Relaxed structures: P-6m2 ZrTe(11-20) on Fm-3m CoSi2(111)

1 cell of ZrTe(11-20) on 2 of CoSi2(111), with [0001] along [10-1]; the film is strained by −0.9% and −3.1% in the plane and +2.1% along its normal. The learned potential PET-MAD placed the film on the substrate, for up to three pairs of terminations. DFT then relaxed up to 6 Å on each side of the interface, with the rest of the substrate held and the rest of the film rigid, and the same atoms of each slab alone.

The interface (8 Co, 16 Si, 7 Te and 7 Zr atoms), relaxed in r2SCAN+rVV10:
38
Lattice="3.7533 0 0 0 6.5009 0 0 0 38.4" pbc="T T F"
Si 3.748 2.168 6.941
Si 1.871 5.418 6.941
Co 1.873 3.248 7.558
Co 3.749 6.499 7.558
Si 1.873 1.083 8.335
Si 3.749 4.333 8.335
Si 3.75 0.002 9.859
Si 1.874 3.252 9.859
Co 1.87 1.084 10.632
Co 3.747 4.334 10.632
Si 3.75 2.168 11.399
Si 1.873 5.418 11.399
Si 1.873 1.123 12.932
Si 3.75 4.388 12.94
Co 3.75 2.201 13.677
Co 1.873 5.479 13.731
Si 1.873 3.298 14.404
Si 3.75 0.04 14.484
Si 3.75 2.252 15.913
Si 1.873 5.448 16.01
Co 1.874 3.304 16.721
Co 3.75 0.035 16.868
Si 1.874 1.199 17.229
Si 3.75 4.292 17.52
Te 3.751 0.774 19.416
Zr 1.874 3.108 19.436
Te 3.751 4.106 21.433
Zr 1.874 6.297 21.485
Te 3.751 0.886 23.39
Zr 1.874 3.079 23.395
Te 3.751 4.142 25.335
Zr 1.874 6.331 25.336
Zr 1.875 3.035 27.246
Te 3.75 0.855 27.291
Te 3.75 4.122 29.179
Zr 1.873 6.366 29.29
Zr 1.871 2.588 30.68
Te 3.75 0.568 31.542

The strained slab of P-6m2 ZrTe(11-20) alone (7 Te and 7 Zr atoms), relaxed in r2SCAN+rVV10:
14
Lattice="3.7533 0 0 0 6.5009 0 0 0 25.6" pbc="T T F"
Te 3.751 0.677 6.616
Zr 1.875 2.675 7.481
Te 3.751 4.266 8.919
Zr 1.875 6.479 8.892
Zr 1.875 3.172 10.839
Te 3.752 0.969 10.869
Te 3.752 4.24 12.8
Zr 1.875 6.428 12.8
Zr 1.876 3.133 14.71
Te 3.751 0.952 14.756
Te 3.751 4.22 16.644
Zr 1.874 6.463 16.755
Zr 1.872 2.685 18.145
Te 3.751 0.666 19.007
